Relaxed surfaces of CaGd3Y4N8 (I4/mmm)

Miller indices refer to the conventional cell with roughly a = 7.0 Å, c = 9.9 Å. A slab's termination, or an adsorbate's site, needn't be the most stable one. Unless it was free, the lattice is the bulk crystal's, which may come from another functional.

A (001) slab (3 Ca, 9 Gd, 24 N and 12 Y atoms, net moment 60.2 μB), relaxed in r2SCAN with the first 16 atoms held:
48
Lattice="6.964 0 0 0 6.964 0 0 0 27.7653" pbc="T T F"
Ca 0 0 12.626
Gd 3.482 0 12.626
N 1.772 1.772 12.626
N 5.192 1.772 12.626
Gd 0 3.482 12.626
Gd 3.482 3.482 12.626
N 1.772 5.192 12.626
N 5.192 5.192 12.626
N 0 0 15.139
N 3.482 0 15.095
Y 1.741 1.741 15.095
Y 5.223 1.741 15.095
N 0 3.482 15.095
N 3.482 3.482 15.05
Y 1.741 5.223 15.095
Y 5.223 5.223 15.095
Gd 0 0 7.728
Gd 3.482 0 7.728
Gd 0 3.482 7.728
Ca 3.482 3.482 7.69
N 1.698 1.698 7.803
N 5.266 1.698 7.803
N 1.698 5.266 7.803
N 5.266 5.266 7.803
N 0 0 10.072
N 3.482 0 10.096
N 0 3.482 10.096
Y 1.743 1.743 10.156
Y 5.221 1.743 10.156
N 3.482 3.482 10.195
Y 1.743 5.221 10.156
Y 5.221 5.221 10.156
Gd 0 0 17.563
Gd 3.482 0 17.562
N 1.712 1.712 17.605
N 5.252 1.712 17.605
Gd 0 3.482 17.562
Ca 3.482 3.482 17.554
N 1.712 5.252 17.605
N 5.252 5.252 17.605
N 3.482 0 19.919
N 0 3.482 19.919
N 0 0 19.973
Y 1.752 1.752 19.965
Y 5.212 1.752 19.965
N 3.482 3.482 20.023
Y 1.752 5.212 19.965
Y 5.212 5.212 19.965

A (110) slab (3 Ca, 9 Gd, 24 N and 12 Y atoms, net moment 60.1 μB), relaxed in r2SCAN with the first 16 atoms held:
48
Lattice="6.9726 0 0 -0.0172 6.9725 0 0 0 27.7348" pbc="T T F"
Gd 0 0 12.614
Y 3.486 0 12.614
N 1.708 1.712 12.614
N 5.256 1.712 12.614
Y -0.009 3.486 12.614
Ca 3.478 3.486 12.614
N 1.699 5.261 12.614
N 5.248 5.261 12.614
N 0 0 15.032
N 3.486 0 15.076
Gd 1.739 1.743 15.076
Y 5.225 1.743 15.076
N -0.009 3.486 15.076
N 3.478 3.486 15.121
Y 1.73 5.229 15.076
Gd 5.217 5.229 15.076
Ca 0 0 7.646
Gd 3.478 3.486 7.687
Y 3.486 0 7.769
N 1.782 1.786 7.794
N 5.182 1.786 7.793
Y -0.009 3.486 7.769
N 1.773 5.187 7.793
N 5.174 5.186 7.794
N 3.478 3.486 10.048
N 3.486 0 10.115
N -0.009 3.486 10.115
N 0 0 10.185
Gd 1.74 1.744 10.152
Y 5.225 1.743 10.152
Y 1.73 5.23 10.152
Gd 5.216 5.228 10.152
Ca 0 0 17.529
Y 3.486 0 17.536
Y -0.009 3.486 17.536
Gd 3.478 3.486 17.537
N 1.769 1.773 17.601
N 5.198 1.77 17.568
N 1.757 5.202 17.568
N 5.187 5.199 17.601
N 3.486 0 19.875
Y 5.238 1.73 19.892
N -0.009 3.486 19.875
N 3.478 3.486 19.933
Y 1.717 5.242 19.892
N 0 0 19.985
Gd 1.729 1.734 19.974
Gd 5.226 5.239 19.974
